Relaxed point defects in Ni5Ga2Al (Cmmm)

Each is one defect in a periodic cell, named by the atoms that it adds and removes. Nearby atoms may have rearranged, and its site needn't be the most stable one. Unless it was free, the lattice is the bulk crystal's, which may come from another functional.

One interstitial C atom (Al2CGa4Ni10), relaxed in r2SCAN with the lattice free:
17
Lattice="-3.3999 -3.737 -3.7714 -6.7997 0 -7.5428 6.7997 7.474 0" pbc="T T T"
Ga -6.828 -1.699 -9.492
Ga -3.428 2.038 -9.403
Ni -5.18 -1.891 -7.562
C -5.162 -0.031 -7.562
Ni -1.695 1.917 -7.562
Ni -1.695 5.495 -7.562
Ni 1.527 3.706 -5.756
Ni -4.909 -0.031 -5.698
Ni -1.51 3.706 -5.654
Ni -1.873 -0.031 -5.596
Ni -1.78 -1.908 -3.79
Al -3.413 -0.031 -3.79
Al 0.284 3.706 -3.79
Ni 3.218 3.706 -3.79
Ga -0.028 1.637 -1.949
Ga 3.372 5.374 -1.86
Ni 3.37 3.706 -0.019
